Relaxed surfaces of Zn (Fm-3m)

Miller indices refer to the conventional cell with roughly a = 3.9 Å. A slab's termination, or an adsorbate's site, needn't be the most stable one. Unless it was free, the lattice is the bulk crystal's, which may come from another functional.

A (111) slab (Zn7), relaxed in r2SCAN:
7
Lattice="2.7248 0 0 -1.3624 2.3597 0 0 0 27.2887" pbc="T T F"
Zn 0 0 6.895
Zn 0 1.573 9.216
Zn 1.362 0.787 11.441
Zn 0 0 13.644
Zn 0 1.573 15.848
Zn 1.362 0.787 18.072
Zn 0 0 20.394

A (110) slab (Zn22), relaxed in r2SCAN:
22
Lattice="2.7248 0 0 0 7.7069 0 0 0 28.9263" pbc="T T F"
Zn 0 0.002 7.18
Zn 1.362 1.88 8.318
Zn 1.362 5.821 8.287
Zn 0 3.86 9.434
Zn 0 0.007 9.908
Zn 1.362 1.995 11.081
Zn 1.362 5.721 11.065
Zn 0 3.869 12.385
Zn 0 7.702 12.498
Zn 1.362 1.971 13.784
Zn 1.362 5.745 13.783
Zn 0 3.889 15.143
Zn 0 7.663 15.142
Zn 1.362 1.931 16.429
Zn 1.362 5.764 16.542
Zn 0 7.638 17.846
Zn 0 3.913 17.861
Zn 1.362 1.92 19.019
Zn 1.362 5.774 19.492
Zn 0 0.047 20.609
Zn 0 3.812 20.639
Zn 1.362 1.925 21.747

A (211) slab (Zn20), relaxed in r2SCAN:
20
Lattice="2.7248 0 0 0 6.6743 0 0 0 28.885" pbc="T T F"
Zn 0 5.796 7.4
Zn 1.362 3.673 7.606
Zn 0 1.678 8.331
Zn 1.362 6.481 9.533
Zn 0 4.277 10.081
Zn 1.362 2.144 10.83
Zn 0 6.657 11.808
Zn 1.362 4.405 12.441
Zn 0 2.207 13.244
Zn 1.362 0.011 14.12
Zn 0 4.439 14.765
Zn 1.362 2.242 15.641
Zn 0 0.044 16.444
Zn 1.362 4.467 17.077
Zn 0 2.306 18.055
Zn 1.362 0.173 18.804
Zn 0 4.643 19.352
Zn 1.362 2.772 20.554
Zn 0 0.776 21.279
Zn 1.362 5.328 21.485

A (331) slab (Zn18), relaxed in r2SCAN:
18
Lattice="2.7248 0 0 1.3624 5.9385 0 0 0 28.9687" pbc="T T F"
Zn 2.71 0.272 7.101
Zn 1.348 2.337 7.832
Zn 2.71 4.483 8.556
Zn 2.718 0.712 9.764
Zn 1.359 2.946 10.493
Zn 2.72 5.032 11.409
Zn 2.724 1.286 12.313
Zn 1.36 3.48 13.158
Zn 2.723 5.62 14.068
Zn 2.727 1.881 14.901
Zn 1.365 4.021 15.81
Zn 1.364 0.277 16.655
Zn 2.729 2.469 17.559
Zn 1.366 4.555 18.476
Zn 1.369 0.851 19.205
Zn 2.74 3.019 20.412
Zn 1.377 5.164 21.137
Zn 1.377 1.291 21.868
